Relaxed point defects in MgBeS2 (I-42d)

Each is one defect in a periodic cell, named by the atoms that it adds and removes. Nearby atoms may have rearranged, and its site needn't be the most stable one. Unless it was free, the lattice is the bulk crystal's, which may come from another functional.

One S vacancy (Be12Mg12S23, charge +2), relaxed in r2SCAN:
47
Lattice="2.6804 -8.0412 -5.0523 2.6804 8.0412 -5.0523 8.0412 -2.6804 5.0523" pbc="T T T"
Mg 5.372 -2.68 -7.65
Mg 5.065 2.984 -7.259
Be 8.299 -0.348 -7.224
S 4.019 -4.277 -6.332
S 6.699 -1.131 -6.294
S 4.042 1.065 -6.32
Be 5.636 -5.017 -5.392
Mg 2.701 -2.638 -5.077
Mg 8.065 -2.72 -4.968
Be 5.378 0.012 -5.019
Be 10.727 -0.012 -5.021
Mg 8.047 2.676 -5.008
Be 5.365 5.358 -5.03
S 6.407 -4.08 -3.771
S 11.759 -4.049 -3.76
S 4.295 -1.339 -3.801
S 9.655 -1.33 -3.774
S 6.462 1.331 -3.784
S 4.292 4.001 -3.826
Mg 2.689 0.004 -2.572
Be 5.405 2.687 -2.561
Mg 8.071 -5.394 -2.537
Be 10.699 -2.674 -2.518
Be 5.359 -2.645 -2.536
Mg 8.056 0.006 -2.508
S 9.367 -9.104 -1.274
S 9.361 -3.763 -1.278
S 1.393 -1.615 -1.29
S 6.698 -1.596 -1.275
S 4.029 1.606 -1.303
S 9.411 1.606 -1.259
S 6.703 3.785 -1.272
S 6.7 -6.957 -1.242
S 4.071 -3.736 -1.227
Mg 10.396 5.058 -0.33
Be 8.024 -2.69 -0.02
Mg 5.39 0.025 -0.027
Mg 10.677 -0.039 0.03
Be 8.026 2.658 -0.016
S 9.118 -6.656 1.211
S 3.713 -1.253 1.243
S 6.95 -4 1.281
S 9.1 -1.369 1.263
S 6.969 1.324 1.25
Be 8.029 -5.356 2.497
Mg 5.309 -2.653 2.457
Be 8.044 -0.027 2.484

One S vacancy (Be12Mg12S23, charge -2), loosely relaxed in r2SCAN:
47
Lattice="2.6804 -8.0412 -5.0523 2.6804 8.0412 -5.0523 8.0412 -2.6804 5.0523" pbc="T T T"
Mg 5.461 -2.415 -7.752
Be 7.693 -0.288 -7.667
S 4.064 -4.071 -6.556
S 4.157 1.091 -6.423
S 6.719 -1.23 -6.054
Mg 2.76 2.657 -5.17
Mg 2.7 -2.735 -5.074
Be 5.015 -5.185 -5.017
Be 5.332 -0.028 -5.034
Mg 8.017 2.64 -5.048
Mg 8.089 -2.787 -4.89
Mg 3.221 -7.89 -4.612
S 11.768 -3.932 -3.925
S 4.221 -1.336 -3.755
S 9.658 -1.309 -3.758
S 4.262 4.011 -3.818
S 6.387 -4.065 -3.742
S 6.384 1.343 -3.736
Mg 3.15 -5.476 -3.021
Be 10.783 -2.676 -2.555
Mg 7.972 -5.409 -2.48
Be 5.332 -2.706 -2.507
Mg 2.618 0.027 -2.529
Mg 8.01 -0.005 -2.528
Be 5.26 2.681 -2.489
Mg 8.126 5.382 -2.417
S 6.588 -7.031 -1.314
S 4.008 -3.84 -1.301
S 9.38 -3.765 -1.278
S 9.373 1.597 -1.278
S 6.668 3.752 -1.276
S 9.504 -9.103 -1.195
S 1.351 -1.574 -1.237
S 6.655 -1.579 -1.244
S 3.856 1.636 -1.185
Be 8.061 -8.021 -0.029
Be 2.706 -2.731 -0.028
Be 8.037 -2.68 -0.014
Mg 5.238 0.009 0.015
Be 8.016 2.697 -0.002
S 9.13 -1.3 1.194
S 6.889 1.341 1.23
S 9.13 -6.706 1.271
S 6.957 -4.024 1.259
S 3.776 -1.442 1.301
Be 8.073 -5.351 2.521
Be 8.042 0.059 2.506

One S vacancy (Be12Mg12S23, charge -1, atomic moments summing to 0.3 μB), relaxed in r2SCAN:
47
Lattice="2.6804 -8.0412 -5.0523 2.6804 8.0412 -5.0523 8.0412 -2.6804 5.0523" pbc="T T T"
Mg 5.372 -2.595 -7.668
Be 7.88 -0.154 -7.582
S 4 -4.163 -6.445
S 4.126 1.108 -6.409
S 6.686 -1.184 -6.194
Be 5.33 -0.012 -5.055
Mg 2.744 2.664 -5.147
Be 5.135 -5.249 -5.044
Mg 8.04 -2.745 -4.966
Mg 8.017 2.654 -5.048
Mg 3.112 -7.834 -4.716
S 11.843 -3.943 -3.881
S 6.371 -4.058 -3.765
S 4.228 -1.331 -3.777
S 9.642 -1.331 -3.783
S 6.399 1.336 -3.752
S 4.267 4.009 -3.803
Mg 3.063 -5.523 -2.898
Be 10.782 -2.673 -2.559
Mg 7.983 -5.394 -2.51
Be 5.32 -2.694 -2.514
Mg 2.633 0.021 -2.527
Mg 8.024 -0.004 -2.525
Be 5.294 2.677 -2.491
Mg 8.101 5.372 -2.448
S 6.618 -7.015 -1.305
S 3.999 -3.826 -1.302
S 9.37 -3.754 -1.304
S 6.656 -1.584 -1.257
S 9.38 1.601 -1.276
S 6.679 3.757 -1.26
S 9.473 -9.129 -1.206
S 1.34 -1.56 -1.215
S 3.891 1.628 -1.194
Be 8.068 -8.038 -0.011
Mg 10.698 -5.365 -0.019
Be 2.689 -2.716 -0.026
Be 8.03 -2.678 -0.022
Mg 5.281 0.015 0.011
Be 8.054 2.707 -0.002
S 9.129 -1.314 1.204
S 6.921 1.353 1.24
S 9.157 -6.72 1.281
S 6.961 -4.03 1.254
S 3.757 -1.395 1.289
Be 8.071 -5.354 2.534
Be 8.023 0.019 2.505

One Be vacancy (Be11Mg12S24, charge -2), relaxed in r2SCAN:
47
Lattice="2.6804 -8.0412 -5.0523 2.6804 8.0412 -5.0523 8.0412 -2.6804 5.0523" pbc="T T T"
Mg 5.363 -0.006 -10.079
Mg 5.389 -2.619 -7.575
Be 8.06 -0.068 -7.619
Mg 5.32 2.613 -7.542
S 6.765 -1.082 -6.434
S 3.922 1.112 -6.38
S 4.018 -4.251 -6.338
Be 5.354 -5.353 -5.068
Mg 7.955 -2.605 -5.1
Mg 2.717 2.648 -5.071
Be 5.37 5.323 -5.059
Mg 2.711 -2.65 -5.009
Mg 8.021 2.6 -4.986
S 4.289 -6.693 -3.815
S 6.439 -4.028 -3.798
S 11.778 -4.003 -3.791
S 9.579 -1.315 -3.835
S 4.276 4.027 -3.786
S 4.251 -1.435 -3.702
S 6.478 1.398 -3.679
Mg 2.736 -0.035 -2.555
Mg 8.044 -5.351 -2.55
Be 5.284 -2.722 -2.512
Be 10.691 -2.592 -2.534
Mg 8.011 0.027 -2.535
Be 5.433 2.703 -2.522
Be 10.73 2.664 -2.511
Mg 8.032 5.357 -2.531
S 9.385 -9.13 -1.263
S 6.72 -6.95 -1.297
S 9.372 -3.777 -1.271
S 6.723 -1.634 -1.263
S 4.017 1.624 -1.27
S 4.019 -3.849 -1.22
S 1.34 -1.595 -1.249
S 9.391 1.597 -1.233
S 6.696 3.822 -1.204
Mg 5.391 0.011 -0.085
Be 8.021 -8.03 -0.009
Be 8.049 -2.701 0.003
Be 8.049 2.706 -0.005
S 3.829 -1.341 1.183
S 6.962 1.332 1.242
S 9.126 -6.704 1.253
S 6.963 -4.034 1.279
S 9.131 -1.352 1.278
Be 8.053 -0.002 2.523

One interstitial S atom (Be12Mg12S25, charge -2), loosely relaxed in r2SCAN:
49
Lattice="2.6804 -8.0412 -5.0523 2.6804 8.0412 -5.0523 8.0412 -2.6804 5.0523" pbc="T T T"
Mg 5.373 -0.118 -9.895
Mg 5.368 -2.837 -7.479
Mg 5.372 2.713 -7.494
S 6.748 -1.182 -6.358
S 3.989 1.029 -6.39
S 4.02 -4.346 -6.146
Mg 8.19 -2.898 -5.311
Be 5.306 -0.132 -5.155
Be 10.667 -0.015 -5.008
Be 5.383 -5.301 -4.932
S 8.869 -5.067 -4.821
Mg 7.847 2.908 -4.648
S 4.061 4.042 -4.028
S 6.285 1.2 -3.91
S 4.196 -1.39 -3.833
S 9.582 -1.426 -3.844
S 4.264 -6.667 -3.699
S 6.328 -3.896 -3.683
S 11.843 -4.172 -3.642
Be 5.211 2.738 -2.83
Mg 8.046 -5.383 -2.598
Be 10.687 -2.757 -2.57
Mg 7.949 -0.056 -2.641
Be 5.406 -7.97 -2.475
Be 5.289 -2.624 -2.475
Mg 2.714 -0.061 -2.495
Be 10.666 2.695 -2.469
S 6.739 4.012 -2.423
S 3.891 1.707 -1.415
S 9.36 -3.768 -1.291
S 9.212 1.574 -1.293
S 3.977 -3.691 -1.185
S 1.291 -1.567 -1.24
S 6.646 -1.485 -1.187
S 6.654 -6.867 -1.133
S 9.399 -9.294 -1.041
Mg 10.583 -0.065 -0.15
Mg 10.609 -5.409 -0.008
Be 8.091 -2.655 -0.04
Be 2.668 -2.574 0.036
Mg 5.512 0.497 -0.036
Be 8.044 2.335 0.452
S 3.794 -1.008 1.093
S 7.109 -3.966 1.234
S 9.221 -1.448 1.283
S 9.075 -6.732 1.355
S 7.157 0.895 1.75
Mg 5.545 -2.318 2.171
Be 8.221 -0.336 2.824

One interstitial S atom (Be12Mg12S25, charge -1, atomic moments summing to 0.7 μB), relaxed in r2SCAN:
49
Lattice="2.6804 -8.0412 -5.0523 2.6804 8.0412 -5.0523 8.0412 -2.6804 5.0523" pbc="T T T"
Mg 5.386 -0.132 -9.926
Mg 5.333 2.703 -7.543
Mg 5.457 -2.806 -7.425
S 6.739 -1.091 -6.27
S 3.994 1.061 -6.342
S 4.032 -4.344 -6.168
Be 5.337 -0.021 -5.096
Be 5.361 -5.353 -4.956
Mg 8.059 -2.781 -5.042
Be 10.708 -0.045 -5.022
S 4.051 4.04 -4.052
S 6.369 1.356 -3.867
S 4.248 -1.352 -3.818
S 9.621 -1.382 -3.769
S 4.264 -6.699 -3.705
S 6.339 -3.973 -3.671
S 11.899 -4.146 -3.58
Be 5.158 2.776 -2.798
Mg 8.12 -5.374 -2.642
Mg 7.961 -0.002 -2.606
Be 5.399 -8.04 -2.513
Be 10.711 -2.742 -2.504
Be 5.299 -2.633 -2.481
Mg 2.7 -0.053 -2.513
Be 10.651 2.678 -2.506
S 6.345 4.269 -2.035
S 3.909 1.684 -1.393
S 6.747 -6.952 -1.261
S 9.346 -3.775 -1.261
S 1.279 -1.581 -1.295
S 9.244 1.597 -1.282
S 3.98 -3.729 -1.228
S 6.656 -1.509 -1.221
S 9.399 -9.312 -1.073
Mg 10.553 -0.081 -0.127
Mg 5.496 0.386 -0.055
Mg 5.344 -5.359 -0.032
Mg 10.665 -5.385 -0.001
Be 8.017 -2.691 -0.016
Be 2.636 -2.613 -0.036
S 6.36 2.998 0.092
Be 8.196 2.373 0.446
S 3.774 -1.116 1.068
S 6.947 -4.036 1.219
S 9.073 -6.714 1.3
S 9.151 -1.461 1.29
S 7.15 0.963 1.678
Mg 5.453 -2.434 2.265
Be 8.182 -0.302 2.809

One interstitial Mg atom (Be12Mg13S24, charge +2), loosely relaxed in r2SCAN:
49
Lattice="2.6804 -8.0412 -5.0523 2.6804 8.0412 -5.0523 8.0412 -2.6804 5.0523" pbc="T T T"
Mg 5.563 -2.481 -7.245
S 4.232 0.943 -6.476
S 4.004 -4.238 -6.346
S 6.922 -0.971 -6.154
Be 5.402 -5.378 -5.06
Be 5.448 0.022 -5.003
Mg 2.722 8.02 -5.025
Mg 8.131 -2.665 -4.919
S 4.34 -6.708 -3.816
S 11.841 -4.144 -3.793
S 6.429 -3.998 -3.806
S 4.298 -1.309 -3.814
S 6.422 1.443 -3.793
S 4.059 4.038 -3.84
S 9.722 -1.318 -3.704
Mg 2.795 -5.334 -2.591
Mg 2.691 0.045 -2.573
Mg 7.979 0.012 -2.599
Be 5.265 2.704 -2.563
Be 5.464 -7.985 -2.521
Mg 8.027 -5.302 -2.509
Be 5.339 -2.662 -2.529
Be 10.767 -2.738 -2.529
S 9.406 -3.73 -1.264
S 6.697 -1.573 -1.298
S 1.344 -1.548 -1.313
S 4.012 1.616 -1.285
S 9.351 1.601 -1.288
S 6.623 3.84 -1.329
S 9.359 -9.175 -1.207
S 6.77 -6.912 -1.237
S 4.003 -3.731 -1.247
Mg 10.881 -0.19 -0.425
Be 7.889 2.77 -0.152
Be 8.03 -2.637 -0.059
Mg 5.304 -0.031 -0.052
Be 8.061 -8.014 0.039
Mg 5.385 -5.311 -0.016
Mg 10.694 -5.319 0.039
Be 2.623 -2.643 -0.038
S 6.997 -3.969 1.242
S 9.168 -1.214 1.182
S 6.92 1.339 1.24
Mg 9.446 1.35 1.232
S 9.147 -6.696 1.303
S 3.732 -1.348 1.253
Be 8.079 -5.297 2.491
Mg 5.357 -2.661 2.471
Be 7.911 -0.096 2.611

One interstitial Mg atom (Be12Mg13S24, charge +1, atomic moments summing to 0.2 μB), relaxed in r2SCAN:
49
Lattice="2.6804 -8.0412 -5.0523 2.6804 8.0412 -5.0523 8.0412 -2.6804 5.0523" pbc="T T T"
Mg 5.573 -2.492 -7.251
S 4.247 0.928 -6.464
S 4.006 -4.244 -6.345
S 6.922 -0.967 -6.152
Be 5.394 -5.364 -5.061
Be 5.296 5.381 -5.087
Mg 2.662 -2.647 -5.018
Be 5.455 0.02 -4.994
Be 10.728 0.024 -5.021
Mg 2.714 8.018 -5.026
Mg 8.125 -2.659 -4.918
S 4.334 -6.707 -3.816
S 11.845 -4.139 -3.78
S 6.432 -3.998 -3.795
S 4.301 -1.313 -3.806
S 6.423 1.443 -3.778
S 4.065 4.028 -3.845
S 9.728 -1.317 -3.702
Mg 2.777 -5.332 -2.595
Mg 2.691 0.043 -2.569
Mg 7.997 0.016 -2.595
Be 5.258 2.721 -2.565
Be 5.45 -7.991 -2.525
Mg 8.035 -5.296 -2.504
Be 5.341 -2.665 -2.523
Be 10.781 -2.733 -2.528
S 6.766 -6.914 -1.253
S 9.415 -3.725 -1.259
S 1.339 -1.556 -1.314
S 6.699 -1.57 -1.292
S 4.013 1.62 -1.279
S 9.339 1.625 -1.286
S 6.612 3.849 -1.324
S 9.357 -9.177 -1.213
S 4 -3.738 -1.245
Mg 10.872 -0.182 -0.476
Be 7.895 2.786 -0.15
Be 8.036 -2.634 -0.056
Mg 5.384 -5.323 -0.014
Mg 5.31 -0.024 -0.042
S 6.989 -3.968 1.24
S 3.727 -1.348 1.248
S 9.181 -1.221 1.178
S 6.919 1.349 1.245
Mg 9.453 1.345 1.224
S 9.136 -6.694 1.289
Be 8.059 -5.307 2.489
Mg 5.349 -2.662 2.472
Be 7.934 -0.108 2.609

One interstitial Be atom (Be13Mg12S24, charge +2), loosely relaxed in r2SCAN:
49
Lattice="2.6804 -8.0412 -5.0523 2.6804 8.0412 -5.0523 8.0412 -2.6804 5.0523" pbc="T T T"
Mg 5.367 0.005 -10.026
Mg 5.386 -2.672 -7.554
Be 8.049 0.006 -7.547
S 4.063 1.071 -6.369
S 4.038 -4.246 -6.272
S 6.718 -1.073 -6.298
Mg 8.071 -2.693 -5.102
Be 5.379 0.019 -5.087
Be 5.363 -5.334 -5.016
Mg 2.703 -2.654 -5.028
Mg 2.874 2.66 -5.048
S 4.321 -6.692 -3.77
S 11.808 -4.061 -3.772
S 6.469 -3.963 -3.768
S 9.686 -1.382 -3.84
S 4.289 -1.28 -3.776
S 6.428 1.396 -3.848
S 4.317 4.055 -3.767
Mg 8.045 -0.006 -2.805
Be 5.296 -2.673 -2.601
Mg 2.747 -5.338 -2.518
Mg 7.996 -5.311 -2.469
Be 10.742 -2.686 -2.542
Mg 2.713 0.002 -2.461
Be 5.389 2.695 -2.53
Mg 8.059 5.365 -2.488
S 4.066 -3.691 -1.257
S 9.4 -3.75 -1.255
S 4.009 1.654 -1.267
S 6.735 3.732 -1.261
S 9.412 -9.138 -1.224
S 6.729 -6.955 -1.246
S 1.322 -1.585 -1.244
S 6.826 -1.405 -1.146
S 9.235 1.373 -1.134
Be 8.064 -8.043 -0.004
Mg 5.377 -5.334 -0.034
Be 2.7 -2.666 0.017
Be 8.082 -2.727 0.013
Mg 5.187 0.036 0.042
Be 8.048 0.019 -0.025
Be 8.027 2.716 0.03
S 9.151 -6.705 1.281
S 6.976 -4.012 1.269
S 3.753 -1.361 1.314
S 9.137 -1.273 1.267
S 6.951 1.277 1.289
Be 8.236 -5.238 2.373
Be 8.058 0.009 2.691

S in place of one Mg atom (Be12Mg11S25, charge +2), loosely relaxed in r2SCAN:
48
Lattice="2.6804 -8.0412 -5.0523 2.6804 8.0412 -5.0523 8.0412 -2.6804 5.0523" pbc="T T T"
Mg 5.246 2.699 -7.613
Mg 5.446 -2.73 -7.517
Be 8.068 -0.18 -7.486
S 4.004 -4.266 -6.329
S 4.038 1.093 -6.299
S 6.7 -1.13 -6.238
Be 5.405 -5.291 -5.21
Mg 8.032 -2.739 -4.972
Be 5.357 0.001 -5.014
Mg 2.677 2.677 -5.04
Mg 7.989 2.714 -5.031
Be 5.448 5.281 -4.923
S 4.119 -6.944 -3.893
S 6.344 -4.1 -3.77
S 11.958 -3.982 -3.823
S 4.248 -1.339 -3.774
S 9.655 -1.322 -3.814
S 6.44 1.334 -3.771
S 4.292 3.988 -3.764
Mg 2.711 0.073 -2.556
Be 10.602 2.661 -2.598
Mg 8.028 -5.371 -2.537
Be 5.315 -2.68 -2.521
Be 10.729 -2.559 -2.51
Mg 8.029 -0.024 -2.544
Be 5.391 2.664 -2.513
S 9.276 -8.928 -1.333
S 6.598 -6.915 -1.308
S 3.949 -3.772 -1.298
S 9.407 -3.746 -1.341
S 6.688 -1.616 -1.28
S 9.396 1.585 -1.29
S 6.712 3.787 -1.262
S 4.046 1.587 -1.24
S 1.382 -1.595 -1.131
Be 8.05 2.662 -0.132
Be 7.963 -7.959 -0.018
Mg 10.715 -5.321 -0.029
Be 8.05 -2.669 -0.038
S 0.142 -0.133 -0.033
Mg 5.421 0.005 0.026
S 9.091 -6.623 1.239
S 7.029 1.433 1.243
S 6.953 -3.985 1.255
S 3.8 -1.356 1.283
S 9.107 -1.339 1.263
Be 8.047 0.042 2.487
Mg 5.394 -2.654 2.572

S in place of one Mg atom (Be12Mg11S25, charge +4), loosely relaxed in r2SCAN:
48
Lattice="2.6804 -8.0412 -5.0523 2.6804 8.0412 -5.0523 8.0412 -2.6804 5.0523" pbc="T T T"
Mg 5.501 -2.629 -7.553
Mg 5.25 2.714 -7.592
Be 8.224 -0.33 -7.259
S 4.016 -4.195 -6.417
S 4.063 1.11 -6.281
S 6.721 -1.127 -6.159
Be 5.43 -5.215 -5.312
Mg 2.719 2.728 -5.077
Mg 7.94 2.734 -5.083
Be 5.351 0.016 -4.967
Mg 7.951 -2.785 -4.866
Be 5.427 5.324 -4.853
Be 10.404 0.298 -4.707
S 4.047 -6.901 -3.989
S 12.156 -3.759 -3.974
S 4.229 -1.348 -3.803
S 9.62 -1.321 -3.778
S 6.426 1.37 -3.775
S 4.278 4.021 -3.758
S 6.256 -4.177 -3.727
Mg 8.028 -5.391 -2.573
Mg 2.713 0.083 -2.606
Be 10.556 2.734 -2.587
Be 5.261 -2.673 -2.537
Mg 7.952 -0.019 -2.535
Be 5.342 2.661 -2.524
Mg 8.055 5.179 -2.457
Be 10.639 -2.406 -2.355
S 9.393 -3.756 -1.4
S 3.862 -3.679 -1.297
S 6.653 -1.643 -1.318
S 4.019 1.578 -1.259
S 9.366 1.586 -1.308
S 6.704 -6.958 -1.239
S 6.619 3.737 -1.18
S 9.675 -9.435 -1.124
S 1.261 -1.414 -1.123
Be 7.807 2.368 -0.28
Mg 10.702 -5.296 -0.067
Be 8.016 -2.683 -0.107
Mg 5.349 -0.064 -0.022
S 0.04 0.014 -0.017
S 9.161 -1.368 1.135
S 6.936 -4.004 1.181
S 9.104 -6.573 1.299
S 6.975 1.287 1.26
S 3.855 -1.38 1.393
Be 8.329 0.081 2.28

S in place of one Mg atom (Be12Mg11S25, charge -2), loosely relaxed in r2SCAN:
48
Lattice="2.6804 -8.0412 -5.0523 2.6804 8.0412 -5.0523 8.0412 -2.6804 5.0523" pbc="T T T"
Mg 5.456 -2.623 -7.687
S 4.024 1.047 -6.357
S 4.149 -4.21 -6.337
S 6.715 -1.059 -6.333
S 12.197 -2.436 -5.207
Mg 2.72 -2.695 -5.061
Mg 8.075 -2.645 -5.085
Be 5.346 -0.027 -5.062
Mg 2.71 2.655 -5.095
Be 5.434 -5.389 -5.029
Mg 8.034 2.74 -4.987
S 4.425 -6.744 -3.877
S 6.503 -3.972 -3.804
S 4.258 -1.323 -3.755
S 9.582 -1.283 -3.764
S 6.443 1.316 -3.794
S 4.304 3.941 -3.805
S 11.666 -4.173 -3.685
Mg 2.729 -5.55 -2.725
Be 5.398 -8.016 -2.585
Mg 8.036 -5.362 -2.526
Be 5.351 -2.713 -2.524
Be 10.676 -2.706 -2.543
Mg 7.994 -0.003 -2.476
Be 5.353 2.62 -2.52
Mg 2.587 -0.039 -2.385
Mg 8.232 5.34 -2.228
S 9.299 -8.665 -1.521
S 4.026 -3.864 -1.329
S 9.378 1.584 -1.255
S 6.656 3.724 -1.28
S 6.639 -6.87 -1.232
S 9.351 -3.774 -1.219
S 1.391 -1.69 -1.177
S 6.674 -1.621 -1.219
S 4.065 1.537 -1.245
Be 8.028 -7.932 -0.024
Be 2.723 -2.748 -0.04
Be 7.993 2.673 -0.023
Be 8.027 -2.69 0.054
Mg 5.319 -0.089 0.102
S 6.937 1.358 1.194
S 9.16 -6.706 1.274
S 6.998 -4.018 1.335
S 9.16 -1.324 1.271
S 3.821 -1.483 1.362
Be 8.159 0.154 2.46
Be 8.14 -5.356 2.608

S in place of one Mg atom (Be12Mg11S25, charge -4), relaxed in r2SCAN:
48
Lattice="2.6804 -8.0412 -5.0523 2.6804 8.0412 -5.0523 8.0412 -2.6804 5.0523" pbc="T T T"
S 6.691 -1.04 -6.485
S 3.938 -4.439 -6.252
S 3.996 1.003 -6.324
Mg 8.231 -2.44 -5.323
Be 5.614 -5.104 -5.052
Be 5.302 -0.127 -5.107
Mg 8.098 2.565 -5.101
Mg 2.727 -2.721 -5.033
Be 10.976 -0.095 -4.891
S 3.196 -7.589 -4.19
S 6.712 -3.614 -3.964
S 4.27 3.956 -3.916
S 4.241 -1.327 -3.777
S 6.429 1.276 -3.829
S 9.738 -1.425 -3.723
Mg 3.072 6.148 -3.748
S 11.454 -4.401 -3.594
S 5.533 -6.122 -3.229
Be 4.87 -8.01 -3.071
Mg 2.999 -5.685 -2.698
Be 5.404 -2.609 -2.652
Mg 8.036 -0.092 -2.591
Be 5.278 2.634 -2.611
Mg 7.789 -5.422 -2.519
Be 10.667 -2.86 -2.476
Be 10.771 2.524 -2.495
S 9.329 -9.197 -1.398
Mg 1.323 0.746 -1.375
S 3.885 1.614 -1.382
S 6.666 3.726 -1.384
S 4.128 -3.857 -1.343
S 1.315 -1.784 -1.28
S 9.317 1.475 -1.253
S 9.263 -3.848 -1.187
S 6.663 -1.585 -1.228
S 6.996 -7.02 -0.838
Be 2.732 -2.83 -0.199
Mg 5.117 -0.024 -0.129
Mg 10.691 -0.138 0.029
Be 7.863 2.576 0.007
Be 7.987 -2.739 0.056
S 3.642 -1.444 1.147
S 6.683 1.261 1.178
S 6.945 -4.113 1.305
S 9.011 -1.352 1.287
S 9.344 -6.842 1.428
Mg 5.345 -2.702 2.436
Be 7.849 0.031 2.455

S in place of one Mg atom (Be12Mg11S25, charge +3, atomic moments summing to 0.7 μB), loosely relaxed in r2SCAN:
48
Lattice="2.6804 -8.0412 -5.0523 2.6804 8.0412 -5.0523 8.0412 -2.6804 5.0523" pbc="T T T"
Mg 5.243 2.7 -7.582
Mg 5.484 -2.748 -7.476
Be 8.072 -0.228 -7.453
S 3.991 -4.263 -6.318
S 4.049 1.094 -6.268
S 6.714 -1.146 -6.193
Be 5.484 -5.192 -5.27
Mg 7.988 2.699 -5.071
Be 5.36 -0.005 -4.983
Be 10.633 0.104 -5.011
Mg 2.682 2.674 -5.023
S 2.791 7.876 -5.033
Mg 8.052 -2.749 -4.943
Be 5.455 5.267 -4.89
S 4.064 -7.049 -3.858
S 12.101 -3.967 -3.874
S 6.338 -4.085 -3.763
S 9.689 -1.328 -3.809
S 6.454 1.339 -3.777
S 4.301 3.985 -3.756
S 4.231 -1.321 -3.741
Be 10.532 2.617 -2.657
Mg 8.034 -5.353 -2.553
Mg 8.018 -0.043 -2.557
Be 5.302 -2.662 -2.512
Mg 2.694 0.099 -2.537
Be 5.402 2.656 -2.522
Mg 8.042 5.309 -2.542
Be 10.712 -2.492 -2.44
S 9.176 -8.842 -1.463
S 9.423 -3.741 -1.355
S 6.635 -6.944 -1.322
S 3.934 -3.752 -1.29
S 6.687 -1.619 -1.281
S 9.401 1.557 -1.309
S 4.049 1.604 -1.24
S 6.714 3.774 -1.249
S 1.299 -1.527 -1.05
Be 8.033 2.601 -0.198
Be 8.049 -2.667 -0.057
Mg 10.722 -5.292 -0.016
Mg 5.416 0.008 0.006
S 9.104 -6.62 1.246
S 6.952 -4.006 1.218
S 7.032 1.44 1.222
S 3.798 -1.355 1.284
S 9.098 -1.346 1.259
Be 8.094 0.079 2.428

S in place of one Mg atom (Be12Mg11S25, charge +1, atomic moments summing to 0.7 μB), loosely relaxed in r2SCAN:
48
Lattice="2.6804 -8.0412 -5.0523 2.6804 8.0412 -5.0523 8.0412 -2.6804 5.0523" pbc="T T T"
Mg 5.335 -2.657 -7.621
Mg 5.292 2.64 -7.646
Be 8.108 -0.123 -7.506
S 4.021 -4.274 -6.337
S 6.684 -1.1 -6.325
S 4.007 1.075 -6.342
Be 5.419 -5.311 -5.193
Be 5.357 0.006 -5.074
Mg 8.012 -2.688 -5.028
Be 10.658 0.062 -5.03
Mg 8.007 2.719 -5.02
Be 5.472 5.274 -4.94
S 4.374 -6.82 -3.904
S 6.394 -4.067 -3.797
S 4.273 -1.352 -3.823
S 9.604 -1.307 -3.789
S 6.427 1.343 -3.802
S 4.262 4.013 -3.792
S 11.655 -4.093 -3.727
Mg 2.74 0.093 -2.646
Be 10.592 2.665 -2.572
Mg 8.029 -5.368 -2.537
Be 5.334 -2.689 -2.548
Be 10.666 -2.664 -2.537
Mg 8.008 0.012 -2.522
Be 5.366 2.682 -2.542
Mg 8.097 5.369 -2.371
S 6.635 -6.91 -1.266
S 3.977 -3.801 -1.317
S 9.335 -3.753 -1.266
S 6.672 -1.614 -1.287
S 4.051 1.584 -1.285
S 9.365 1.627 -1.254
S 6.661 3.766 -1.257
S 9.304 -8.963 -1.247
S 1.533 -1.532 -1.17
Mg 10.712 -5.342 -0.05
Be 8.016 -2.665 -0.009
S 0.481 -0.103 -0.004
Mg 5.362 -0.034 0.006
Mg 10.71 0.005 -0.029
Be 7.974 2.68 -0.013
S 9.092 -1.318 1.249
S 9.103 -6.624 1.287
S 6.937 -3.977 1.299
S 3.832 -1.4 1.324
S 6.929 1.331 1.254
Be 8.014 0.022 2.529

S in place of one Mg atom (Be12Mg11S25, charge -1, atomic moments summing to 0.6 μB), loosely relaxed in r2SCAN:
48
Lattice="2.6804 -8.0412 -5.0523 2.6804 8.0412 -5.0523 8.0412 -2.6804 5.0523" pbc="T T T"
Mg 5.437 -2.633 -7.653
S 4.098 -4.217 -6.325
S 6.707 -1.052 -6.332
S 4.028 1.072 -6.349
S 12.448 -2.636 -5.398
Mg 8.056 -2.649 -5.099
Be 5.346 -0.011 -5.057
Mg 2.697 2.656 -5.064
Be 5.391 5.312 -5.054
Be 5.415 -5.372 -5.013
Mg 2.711 -2.673 -5.037
S 4.398 -6.701 -3.834
S 6.485 -3.953 -3.803
S 9.652 -1.323 -3.814
S 6.45 1.323 -3.797
S 4.298 3.959 -3.789
S 11.663 -4.143 -3.725
S 4.256 -1.304 -3.75
Be 5.382 -8.005 -2.581
Mg 2.76 -5.467 -2.632
Mg 8.025 -5.325 -2.531
Be 5.358 -2.676 -2.523
Be 10.693 -2.687 -2.514
Mg 8.033 -0.015 -2.527
Be 5.353 2.625 -2.517
Be 10.79 2.677 -2.459
Mg 2.603 -0.027 -2.388
Mg 8.161 5.289 -2.367
S 9.249 -8.804 -1.42
S 4.033 -3.805 -1.298
S 9.369 1.571 -1.254
S 6.664 3.72 -1.262
S 6.672 -6.88 -1.247
S 9.372 -3.759 -1.232
S 1.374 -1.686 -1.19
S 6.705 -1.599 -1.241
S 4.051 1.562 -1.237
Be 7.997 -7.902 0.021
Mg 5.35 -5.317 0.031
Be 8.034 -2.68 0.037
Be 7.973 2.626 -0.016
Mg 5.322 -0.071 0.059
S 9.163 -6.702 1.29
S 7 -4.039 1.289
S 3.807 -1.445 1.343
S 9.137 -1.332 1.297
S 6.919 1.326 1.259
Be 8.132 0.101 2.506
